Relaxed structures: amorphous W55B35Ir10

A learned potential made each cell by melting and quenching, and DFT then relaxed it at 0 K.

A cell of the glass, with its volume free (B34Ir10W54), relaxed in r2SCAN:
98
Lattice="10.7225 0 0 0 10.7225 0 0 0 10.7225" pbc="T T T"
W 10.369 6.395 0.06
W 5.026 0.638 0.196
W 1.611 4.208 0.174
W 4.475 8.624 0.206
W 7.512 2.618 0.389
W 2.17 1.403 0.476
Ir 9.811 3.755 0.829
W 3.768 5.826 0.833
W 8.729 8.376 0.833
W 0.809 9.354 1.076
B 3.184 10.16 1.248
W 5.919 4.421 1.347
W 10.087 1.077 1.39
B 1.498 6.368 1.377
B 6.459 8.674 1.381
W 7.497 0.082 1.63
B 0.233 5.15 1.906
B 3.89 0.979 2.109
W 8.174 5.735 2.217
Ir 3.351 3.009 2.467
W 2.773 8.079 2.49
Ir 5.855 1.933 2.628
Ir 5.362 6.981 2.645
W 0.709 2.884 2.736
W 10.345 7.2 2.772
W 4.923 9.812 2.799
Ir 8.212 3.155 2.899
W 1.963 0.208 3.037
B 4.269 5.023 3.093
Ir 2.191 5.318 3.099
W 9.669 9.814 3.086
W 7.479 8.415 3.454
B 0.955 8.931 3.542
B 7.531 10.575 3.964
W 6.209 4.555 4.063
Ir 10.441 4.953 4.091
W 9.368 1.309 4.214
B 0.88 1.465 4.385
B 4.135 3.626 4.352
B 6.341 6.794 4.544
W 4.032 1.237 4.585
B 3.395 9.824 4.596
B 10.122 8.306 4.704
Ir 1.466 7.205 4.854
W 6.869 1.79 5.09
W 1.96 3.204 5.173
W 8.527 6.614 5.225
W 4.258 7.854 5.172
Ir 5.896 10.029 5.473
W 0.54 10.265 5.531
W 3.332 5.368 5.575
W 9.239 3.506 5.729
W 8.529 9.601 5.814
B 0.216 1.723 5.901
B 6.65 8 5.901
B 7.004 3.944 5.972
B 2.046 8.648 6.228
W 4.885 3.145 6.419
W 5.895 5.887 6.539
B 3.106 1.719 6.6
W 0.373 5.325 6.713
W 10.518 7.935 6.891
W 3.477 10.169 6.875
B 0.431 3.014 6.96
W 9.118 1.21 7.08
B 7.205 2.737 7.188
W 8.216 4.996 7.517
W 2.694 6.939 7.593
B 1.344 9.531 7.603
B 4.146 5.048 7.697
W 6.365 0.68 7.918
W 2.447 3.705 7.919
W 7.905 7.736 7.852
W 5.22 8.22 7.949
W 1.066 1.104 8.087
B 8.41 9.971 8.07
B 9.711 6.249 8.533
B 6.495 6.037 8.641
W 3.86 1.518 8.665
B 0.558 6.95 8.685
B 7.961 2.886 8.777
W 10.244 3.666 8.85
W 5.858 3.838 8.823
B 1.311 5.397 9.026
B 4.747 10.1 8.994
B 3.199 5.326 9.38
W 10.414 9.034 9.35
B 4.152 6.824 9.506
W 9.088 0.858 9.601
W 2.529 9.967 9.564
W 7.078 9.458 9.821
W 8.088 5.119 10.113
B 0.482 0.309 10.218
B 7.017 0.796 10.195
W 2.066 7.369 10.219
B 0.289 2.184 10.275
Ir 4.022 3.241 10.539
W 6.268 6.816 10.621

A cell of the glass, with its volume free (B36Ir10W56), relaxed in r2SCAN:
102
Lattice="10.8545 0 0 0 10.8545 0 0 0 10.8545" pbc="T T T"
W 10.847 3.629 0.032
W 2.468 4.676 0.006
Ir 0.91 7.196 0.024
W 7.715 3.409 0.4
B 4.073 9.56 0.406
W 1.923 9.753 0.44
W 2.201 1.895 0.477
W 8.814 5.722 0.577
W 7.953 10.086 0.711
B 8.405 1.41 0.919
B 6.572 5.291 0.855
B 5.654 10.103 0.939
W 6.57 7.59 0.994
Ir 10.474 1.018 1.477
Ir 6.248 1.392 1.523
W 4.568 5.831 1.626
B 2.396 6.503 1.575
W 9.512 7.961 1.603
B 10.791 9.765 1.678
W 3.832 0.359 1.965
W 0.402 5.519 2.089
Ir 4.131 3.157 2.252
W 3.754 8.387 2.332
W 1.389 3.102 2.567
W 9.47 3.447 2.561
Ir 1.134 8.118 2.592
B 7.22 2.877 2.723
B 9.106 5.772 2.846
B 8.277 9.494 2.835
W 6.839 4.976 2.909
W 1.571 10.713 3.031
B 5.654 7.355 3.138
W 6.097 9.808 3.094
W 8.278 1.007 3.297
B 5.177 1.07 3.554
Ir 7.78 7.476 3.644
B 4.541 4.698 3.758
W 2.669 6.149 3.912
B 2.925 3.883 3.968
W 10.114 9.664 3.992
Ir 0.095 1.599 4.416
W 3.108 1.681 4.418
W 10.58 6.689 4.462
B 9.16 2.687 4.613
W 5.85 2.951 4.677
B 7.742 10.284 4.652
Ir 4.59 8.274 4.872
W 0.812 4.21 5.019
W 8.627 4.832 4.956
W 2.048 8.821 4.995
B 6.839 8.795 5.105
B 1.572 0.149 5.241
W 5.862 5.957 5.276
W 5.594 0.16 5.571
W 7.909 1.433 5.965
W 3.63 4.162 6.032
B 3.726 6.487 5.95
B 3.913 1.819 6.398
W 8.37 7.078 6.399
Ir 10.671 8.594 6.387
B 10.301 5.36 6.578
W 1.557 6.527 6.614
W 1.631 1.891 6.691
W 8.216 9.707 6.691
W 9.843 2.958 6.83
B 1.425 10.264 6.786
B 3.425 8.012 6.865
W 7.063 4.379 7.08
W 5.878 8.608 7.162
W 10.307 0.344 7.413
W 3.624 10.536 7.477
W 5.687 2.07 7.605
B 6.565 6.544 7.651
B 7.985 2.434 8.109
W 1.108 4.433 8.098
B 5.779 10.796 8.078
W 3.847 5.887 8.188
B 9.832 8.97 8.243
B 8.153 6.075 8.326
B 5.118 4.055 8.438
W 1.621 8.687 8.432
B 4.009 8.306 8.458
W 3.212 2.8 8.611
W 10.373 6.765 8.563
B 7.182 9.986 8.551
B 0.448 2.385 8.677
B 5.502 7.282 8.946
B 8.744 10.388 8.876
W 9.151 4.281 8.989
Ir 1.504 0.565 9.139
B 6.844 3.341 9.143
B 1.794 6.3 9.151
W 8.001 8.039 9.354
W 6.44 5.47 9.642
B 3.37 9.514 9.591
W 6.924 1.071 9.768
W 9.571 1.46 9.761
W 5.645 9.272 9.805
W 4.196 0.717 10.043
W 10.377 9.614 10.257
W 3.647 7.377 10.542
W 4.982 3.264 10.603

A cell of the glass, with its volume free (B34Ir10W54), relaxed in r2SCAN:
98
Lattice="10.7323 0 0 0 10.7323 0 0 0 10.7323" pbc="T T T"
Ir 0.647 3.285 0.071
W 5.274 6.172 0.206
B 7.158 4.999 0.349
B 6.724 9.837 0.319
B 10.145 1.634 0.421
W 5.705 3.278 0.434
B 3.067 5.916 0.488
W 2.947 8.045 0.521
B 10.442 10.652 0.754
W 8.421 3.157 0.928
B 6.18 8.234 1.011
B 1.729 4.883 1.235
W 8.655 9.265 1.532
Ir 6.801 0.776 1.637
W 3.859 1.687 1.705
W 7.63 6.726 1.693
Ir 4.635 9.82 1.657
W 0.437 6.724 1.845
W 1.305 1.258 2.043
B 9.415 5.376 1.98
B 6.199 4.97 2.076
W 3.899 4.606 2.336
W 9.325 0.925 2.459
W 10.676 3.617 2.599
B 2.496 7.943 2.553
W 0.583 9.258 2.567
W 4.791 7.203 2.809
B 2.478 2.855 3.044
B 1.546 5.157 2.965
W 6.341 2.866 3.119
W 6.715 9.183 3.223
Ir 8.239 4.752 3.581
B 8.668 2.734 3.719
W 9.248 7.347 3.654
B 4.179 2.826 3.766
Ir 5.211 0.581 3.914
W 3.077 9.61 3.965
B 6.915 6.998 4.104
B 1.119 0.069 4.155
W 2.004 6.989 4.366
W 5.792 4.959 4.541
B 3.868 5.921 4.521
W 9.663 10 4.5
W 10.588 1.988 4.716
W 2.44 4.223 4.782
Ir 7.718 1.083 4.864
W 2.709 1.504 4.905
W 10.591 5.138 4.877
B 1.052 9.106 4.896
B 6.08 9.991 5.333
W 4.95 7.677 5.56
Ir 7.697 8.61 5.562
W 5.198 2.473 5.891
W 8.687 3.428 6.045
W 10.362 7.778 5.999
W 7.821 5.998 6.134
W 4.112 10.436 6.37
W 0.902 10.718 6.523
B 3.168 3.186 6.598
B 6.399 4.26 6.704
Ir 4.299 5.071 6.698
W 2.385 8.353 6.717
W 0.922 2.958 6.96
W 1.613 5.843 7
B 9.906 1.499 7.155
W 9.093 10.108 7.465
B 5.342 1.055 7.641
W 7.517 1.59 7.62
B 8.043 7.982 7.559
W 6.36 9.732 7.588
W 9.984 5.207 7.732
B 4.469 8.421 7.674
W 3.085 1.525 8.066
B 2.818 4.101 8.108
Ir 6.064 6.874 8.098
B 2.301 10.144 8.165
W 5.118 3.221 8.53
B 8.327 6.528 8.455
W 10.29 7.76 8.567
B 1.142 4.216 8.805
W 7.416 4.498 8.786
W 3.497 6.522 8.842
B 3.085 8.743 8.841
W 9.515 2.855 9.023
W 0.464 0.699 9.18
B 9.714 9.652 9.55
B 7.25 2.424 9.718
W 5.126 8.799 9.807
W 5.64 0.716 9.918
W 7.88 8.242 9.861
W 1.101 6.055 10.026
W 8.421 0.544 10.192
B 3.897 1.954 10.205
W 3.131 3.995 10.323
W 2.897 10.521 10.304
W 9.208 5.729 10.471
B 2.193 1.882 10.648
Ir 0.674 8.952 10.66

A cell of the glass, with its volume free (B36Ir10W56), relaxed in r2SCAN:
102
Lattice="10.8377 0 0 0 10.8377 0 0 0 10.8377" pbc="T T T"
W 5.9 2.357 0.045
W 0.175 0.738 0.106
B 6.652 4.535 0.234
W 0.812 3.831 0.542
W 3.756 8.985 0.55
W 2.437 6.439 0.756
W 5.105 6.118 0.879
W 8.746 9.896 0.937
W 8.719 3.716 0.964
Ir 3.746 3.632 1.121
W 0.89 8.761 1.194
B 2.077 10.791 1.261
W 6.34 8.393 1.384
W 7.981 6.18 1.52
W 4.153 0.915 1.914
B 8.963 1.115 1.893
W 10.786 6.028 1.891
B 9.655 7.965 1.914
B 6.164 1.997 2.123
W 1.635 2.16 2.33
Ir 6.31 4.051 2.293
B 10.03 2.54 2.428
B 4.806 9.566 2.504
W 6.867 10.811 2.579
W 0.128 0.105 2.797
B 1.723 7.283 2.815
B 0.321 3.979 3.045
W 2.418 5.019 2.993
W 4.019 7.242 3.053
W 2.595 9.444 3.203
B 3.52 2.957 3.254
Ir 8.153 8.462 3.418
B 9.388 6.751 3.451
W 8.885 4.586 3.594
W 7.895 2.203 3.658
Ir 6.559 6.284 3.77
W 0.044 8.376 3.93
B 4.491 10.679 3.865
W 5.312 1.929 4.09
W 2.45 0.876 4.544
W 5.818 9 4.533
W 10.544 2.286 4.626
W 4.678 4.595 4.564
W 8.905 10.642 4.652
W 0.242 5.595 4.876
W 2.017 3.508 5.032
B 3.533 8.211 4.958
B 4.859 6.904 5.128
B 0.41 10.763 5.106
B 7.174 4.784 5.168
B 6.902 0.865 5.528
W 8.569 6.666 5.608
B 7.934 8.799 5.728
B 8.351 1.784 5.814
B 3.984 2.468 5.756
W 2.686 6.352 5.876
B 0.742 7.621 5.856
W 4.744 0.256 6.111
W 2.082 9.444 6.119
W 6.272 3.026 6.338
B 0.216 3.456 6.398
B 6.66 7.822 6.404
W 8.888 3.906 6.496
W 10.163 9.235 6.548
Ir 10.098 1.136 6.949
B 1.328 4.69 6.894
Ir 4.518 8.207 6.892
W 3.71 4.195 7.062
W 6.255 5.704 7.142
W 2.588 1.445 7.205
W 6.623 9.838 7.435
W 10.779 6.512 7.555
B 8.489 5.612 7.849
W 7.598 1.271 7.911
W 8.282 7.865 8.035
B 3.949 6.432 8.098
W 0.956 10.666 8.446
Ir 4.986 1.942 8.502
W 0.82 2.907 8.604
B 10.652 8.493 8.604
W 3.79 10.229 8.646
B 3.153 3.021 8.79
B 9.96 1.444 9.016
Ir 7.233 3.717 8.966
W 1.976 5.37 8.953
W 2.119 8.138 9.079
W 9.077 10.111 9.137
W 5.458 7.946 9.372
W 4.784 4.705 9.512
W 9.79 4.924 9.569
W 7.372 6.229 9.824
B 3.719 6.679 9.875
B 0.246 9.354 10.074
B 10.106 2.756 10.174
B 2.649 3.677 10.232
B 7.553 8.657 10.22
W 6.103 10.602 10.196
W 2.903 1.353 10.365
B 1.961 10.079 10.386
Ir 8.355 1.488 10.49
B 0.529 6.207 10.475
Ir 9.675 7.571 10.497

A cell of the glass, with its volume free (B34Ir10W54), relaxed in r2SCAN:
98
Lattice="10.724 0 0 0 10.724 0 0 0 10.724" pbc="T T T"
W 0.139 0.077 0.084
B 4.978 6.727 0.095
W 3.581 8.602 0.117
W 8.533 8.905 0.156
W 1.473 2.637 0.453
W 7.91 3.491 0.537
W 10.412 6.988 0.643
B 1.445 9.138 0.74
W 5.493 2.107 0.763
B 9.968 2.256 0.874
W 8.318 0.762 0.988
B 8.739 5.506 1.041
W 6.034 8.186 1.372
B 4.445 10.297 1.352
W 5.309 4.973 1.518
B 3.929 6.824 1.532
B 3.575 3.352 1.628
W 10.46 4.253 1.696
Ir 2.289 5.086 1.698
Ir 1.943 7.785 2.229
W 10.32 9.313 2.239
W 8.319 7.266 2.35
B 7.964 9.551 2.255
Ir 6.16 0.058 2.425
B 9.095 2.472 2.428
W 0.363 1.293 2.517
W 3.317 1.368 2.588
B 4.828 2.935 2.757
B 1.726 3.18 2.818
W 6.876 2.489 3.092
W 8.245 4.632 3.228
W 4.154 8.952 3.321
W 10.685 6.398 3.586
Ir 1.753 10.015 3.645
W 5.661 6.501 3.66
B 2.106 5.91 3.789
W 8.788 0.488 3.859
W 3.69 4.432 3.995
B 3.566 6.821 4.131
Ir 6.827 8.887 4.069
W 10.204 3.088 4.418
B 3.488 0.238 4.56
B 0.269 0.459 4.639
B 6.642 0.562 4.606
W 1.983 2.04 4.917
W 4.862 2.08 4.98
W 8.312 6.691 4.96
W 10.092 9.005 4.987
W 1.866 7.745 5.184
B 10.003 5.178 5.352
W 6.228 4.749 5.498
B 8.423 4.483 5.561
W 7.686 2.39 5.681
W 1.458 4.752 5.758
W 5.05 10.206 5.855
B 4.196 3.97 6.234
Ir 3.843 6.251 6.312
W 6.13 7.732 6.326
W 2.113 10.208 6.267
Ir 7.791 10.186 6.273
B 8.518 8.146 6.546
W 10.201 0.988 6.576
B 3.775 8.457 6.616
B 1.128 2.682 6.857
B 5.655 3.092 6.918
B 0.535 8.725 6.867
W 9.785 3.772 7.13
W 10.583 6.636 7.057
W 3.601 2.197 7.543
B 8.484 1.885 7.629
W 7.908 5.995 7.556
B 2.072 5.702 7.661
W 6.231 1.142 7.797
B 5.965 9.581 7.888
W 5.195 4.93 8.202
W 2.268 7.886 8.167
W 3.818 10.154 8.41
W 1.251 0.904 8.472
W 7.344 3.594 8.544
Ir 7.684 8.467 8.483
Ir 1.416 3.789 8.693
W 5.103 7.596 8.778
W 8.754 0.068 8.892
Ir 10.562 8.824 8.916
B 0.969 6.067 9.082
B 9.258 7.178 9.3
B 4.654 1.377 9.418
W 9.793 2.383 9.469
W 9.714 5.068 9.559
B 1.779 9.543 9.739
B 7.332 1.635 9.868
W 3.04 5.935 9.948
W 3.816 3.434 9.986
W 6.016 10.356 10.198
B 5.978 4.138 10.253
W 7.138 6.175 10.272
B 1.02 5.077 10.568
W 3.037 0.562 10.667

A cell of the glass, with its volume free (B36Ir10W56), relaxed in r2SCAN:
102
Lattice="10.857 0 0 0 10.857 0 0 0 10.857" pbc="T T T"
B 1.987 3.999 0.204
B 10.158 8.755 0.525
W 3.255 10.101 0.455
W 4.879 7.945 0.701
B 9.224 1.453 0.782
W 4.133 2.13 0.976
W 10.3 4.979 1.13
B 6.852 6.738 1.073
B 2.082 1.031 1.218
W 0.402 2.487 1.189
W 5.809 10.574 1.242
W 7.042 2.029 1.277
W 1.304 7.438 1.391
Ir 8.76 10.367 1.49
Ir 7.669 4.757 1.762
W 9.121 7.286 1.788
W 0.709 10.12 1.78
B 5.434 3.694 1.853
B 3.353 6.674 2.055
B 2.422 2.39 2.271
W 2.118 4.74 2.323
W 5.327 5.806 2.592
W 6.855 8.481 2.65
W 9.162 2.778 2.833
B 5.355 1.305 2.912
W 3.278 0.296 3.006
B 10.214 0.726 2.951
B 0.073 4.277 3.235
B 9.24 5.095 3.197
W 4.156 8.565 3.179
B 5.442 10.38 3.534
W 0.071 6.519 3.643
W 7.486 0.494 3.722
W 6.541 3.16 3.694
W 3.927 3.258 3.72
W 1.026 2.281 3.905
B 0.709 10.846 3.893
Ir 1.594 8.787 3.951
W 9.516 9.375 3.958
W 3.298 6.281 4.388
B 5.744 7.208 4.36
W 8.137 6.775 4.562
Ir 5.107 1.061 5.155
W 9.702 1.106 5.221
W 9.676 4.131 5.241
W 5.892 5.092 5.216
W 6.322 9.167 5.316
W 1.588 4.404 5.357
B 1.301 6.649 5.363
Ir 2.504 0.313 5.488
B 0.401 10.224 5.494
B 3.098 2.343 5.6
B 8.2 10.318 5.589
B 8.474 8.611 5.769
B 0.256 2.711 6.017
W 7.586 2.781 5.99
W 10.619 8.131 6.022
B 7.861 5.262 6.254
B 0.697 1.027 6.389
Ir 2.549 7.679 6.596
W 5.059 7.049 6.674
W 4.065 4.067 6.777
W 4.172 9.718 6.905
Ir 0.123 5.897 7.166
W 6.777 0.317 7.256
B 5.909 2.451 7.456
Ir 1.726 2.683 7.497
W 1.297 9.908 7.547
Ir 9.279 10.118 7.491
W 8.33 7.333 7.628
B 6.258 8.787 7.569
W 3.975 1.336 7.672
W 9.92 1.919 7.876
W 9.071 4.529 7.963
W 6.467 4.561 8.016
B 7.662 2.418 8.252
W 2.317 5.451 8.335
B 1.141 7.66 8.297
B 10.332 8.417 8.28
B 7.552 9.338 8.601
B 4.499 5.319 8.762
B 3.139 10.417 8.972
W 3.333 8.171 9.12
B 10.477 0.12 9.189
W 5.9 7.161 9.24
W 5.447 10.003 9.372
W 0.432 3.778 9.479
Ir 3.403 3.292 9.555
W 5.94 1.951 9.651
W 8.208 0.431 9.799
W 10.359 6.88 9.843
B 3.962 0.898 9.885
W 1.584 1.077 9.87
B 1.738 7.055 9.998
W 0.977 9.242 10.022
B 10.247 1.609 10.17
W 8.049 5.818 10.185
W 8.619 3.276 10.331
B 1.19 5.577 10.645
W 5.768 4.495 10.662
W 7.653 8.595 10.748
W 3.449 5.831 10.836
